Relaxed crystal structures

Pa2FeSi3 (Imm2), relaxed in r2SCAN:
{"group": "Imm2", "cell": {"a": 3.889, "b": 4.068, "c": 13.791}, "sites": [["Pa", "2a", 0, 0, 0], ["Pa", "2b", 0, 0.5, 0.2463], ["Fe", "2a", 0, 0, 0.5869], ["Si", "2a", 0, 0, 0.4229], ["Si", "2b", 0, 0.5, 0.662], ["Si", "2b", 0, 0.5, 0.8314]]}

U2RuSi3 (P6/mmm), relaxed in r2SCAN:
{"group": "P6/mmm", "cell": {"a": 8.159, "c": 3.964}, "sites": [["U", "1a", 0, 0, 0], ["U", "3f", 0.5, 0, 0], ["Ru", "2d", "1/3", "2/3", 0.5], ["Si", "6m", 0.1651, 0.3302, 0.5]]}

Pa2RuSi3 (P6/mmm), relaxed in r2SCAN:
{"group": "P6/mmm", "cell": {"a": 8.137, "c": 3.919}, "sites": [["Pa", "1a", 0, 0, 0], ["Pa", "3f", 0.5, 0, 0], ["Ru", "2d", "1/3", "2/3", 0.5], ["Si", "6m", 0.165, 0.33, 0.5]]}

Th2RuSi3 (Fmmm), relaxed in r2SCAN:
{"group": "Fmmm", "cell": {"a": 8.292, "b": 14.211, "c": 8.395}, "sites": [["Th", "8i", 0, 0, 0.2562], ["Th", "8f", 0.25, 0.25, 0.25], ["Ru", "8h", 0, 0.3343, 0], ["Si", "8h", 0, 0.1675, 0], ["Si", "16o", 0.2474, 0.0838, 0]]}

Th2RuSi3 (Fmmm), relaxed in PBE:
{"group": "Fmmm", "cell": {"a": 8.313, "b": 14.252, "c": 8.351}, "sites": [["Th", "8i", 0, 0, 0.2556], ["Th", "8f", 0.25, 0.25, 0.25], ["Ru", "8h", 0, 0.3341, 0], ["Si", "8h", 0, 0.1671, 0], ["Si", "16o", 0.2473, 0.0837, 0]]}

Th2OsSi3 (Fmmm), relaxed in r2SCAN:
{"group": "Fmmm", "cell": {"a": 8.289, "b": 14.217, "c": 8.446}, "sites": [["Th", "8i", 0, 0, 0.2576], ["Th", "8f", 0.25, 0.25, 0.25], ["Os", "8h", 0, 0.3346, 0], ["Si", "8h", 0, 0.1677, 0], ["Si", "16o", 0.2468, 0.0839, 0]]}

Cm2RuSi3 (Fmmm), relaxed in r2SCAN:
{"group": "Fmmm", "cell": {"a": 8.261, "b": 14.156, "c": 8.187}, "sites": [["Cm", "8i", 0, 0, 0.2584], ["Cm", "8f", 0.25, 0.25, 0.25], ["Ru", "8h", 0, 0.334, 0], ["Si", "8h", 0, 0.1672, 0], ["Si", "16o", 0.2502, 0.0841, 0]]}

Th2RhSi3 (Fmmm), relaxed in r2SCAN:
{"group": "Fmmm", "cell": {"a": 8.206, "b": 14.191, "c": 8.51}, "sites": [["Th", "8i", 0, 0, 0.2483], ["Th", "8f", 0.25, 0.25, 0.25], ["Rh", "8h", 0, 0.3327, 0], ["Si", "8h", 0, 0.1669, 0], ["Si", "16o", 0.2505, 0.0836, 0]]}

Pu2RuSi3 (Fmmm), relaxed in r2SCAN:
{"group": "Fmmm", "cell": {"a": 8.326, "b": 14.055, "c": 7.924}, "sites": [["Pu", "8i", 0, 0, 0.261], ["Pu", "8f", 0.25, 0.25, 0.25], ["Ru", "8h", 0, 0.3387, 0], ["Si", "8h", 0, 0.1672, 0], ["Si", "16o", 0.2434, 0.0834, 0]]}

Th2RuSi3 (C2221), relaxed in r2SCAN:
{"group": "C222_1", "cell": {"a": 14.307, "b": 5.887, "c": 5.86}, "sites": [["Th", "4a", 0.2483, 0, 0], ["Th", "4b", 0, 0.7591, 0.25], ["Ru", "4a", 0.8301, 0, 0], ["Si", "4a", 0.6651, 0, 0], ["Si", "8c", 0.9161, 0.2531, 0.2424]]}
